Relaxed point defects in CdIn4Bi4S (R3m)

Each is one defect in a periodic cell, named by the atoms that it adds and removes. Nearby atoms may have rearranged, and its site needn't be the most stable one. Unless it was free, the lattice is the bulk crystal's, which may come from another functional.

One S vacancy (Bi24Cd6In24S5), relaxed in r2SCAN+rVV10:
59
Lattice="-9.3182 0 0 -11.6477 -12.1047 0 -18.6364 -2.6899 18.7853" pbc="T T T"
Cd -11.727 -4.107 0.011
Cd -6.831 -4.06 0.05
Cd -13.776 -8.15 0.237
S -16.18 -9.446 0.708
S -13.941 -5.364 0.731
S -9.15 -5.297 0.704
S -6.929 -1.472 0.675
S -2.358 -1.52 0.724
In -12.142 -9.097 2.396
In -9.273 -5.429 3.244
In -7.092 -1.186 3.209
In -16.419 -9.554 3.259
In -13.907 -5.284 3.278
In -11.664 -1.322 3.273
Bi -19.097 -10.491 3.825
Bi -16.232 -6.784 4.144
Bi -13.927 -10.691 4.152
Bi -11.631 -6.792 4.177
Bi -9.328 -2.714 4.192
Bi -14.077 -2.567 4.201
In -18.853 -10.637 6.791
In -16.326 -6.711 7.037
In -23.372 -10.779 7.068
In -20.989 -6.67 7.092
In -9.32 -2.675 7.09
In -14.023 -2.613 7.099
Bi -25.83 -11.983 7.971
Bi -21.007 -12.077 8.081
Bi -23.316 -8.068 8.064
Bi -18.66 -8.052 8.077
Bi -16.315 -4.035 8.108
Bi -11.686 -3.97 8.1
In -25.695 -12.08 10.905
In -30.288 -12.095 11.002
In -23.279 -8.053 10.96
In -18.612 -8.132 11.001
In -20.974 -4.018 11.011
In -16.308 -4.017 11.011
Bi -23.344 -13.408 11.984
Bi -25.575 -9.43 12.033
Bi -20.973 -9.415 12.044
Bi -23.296 -5.38 12.024
Bi -18.638 -5.411 11.962
Bi -27.967 -13.44 12.063
In -32.647 -13.355 14.916
In -23.232 -5.532 14.924
In -18.562 -5.347 14.857
In -27.849 -13.526 14.993
In -25.629 -9.45 14.951
In -30.321 -9.434 14.958
Bi -27.971 -10.811 15.945
Bi -20.841 -6.75 15.948
Bi -23.201 -2.813 15.911
Bi -18.65 -2.657 15.893
Bi -25.612 -6.751 15.959
Bi -32.611 -10.739 16.118
Cd -27.179 -10.36 18.633
Cd -27.958 -3.602 18.573
Cd -34.913 -14.785 18.746
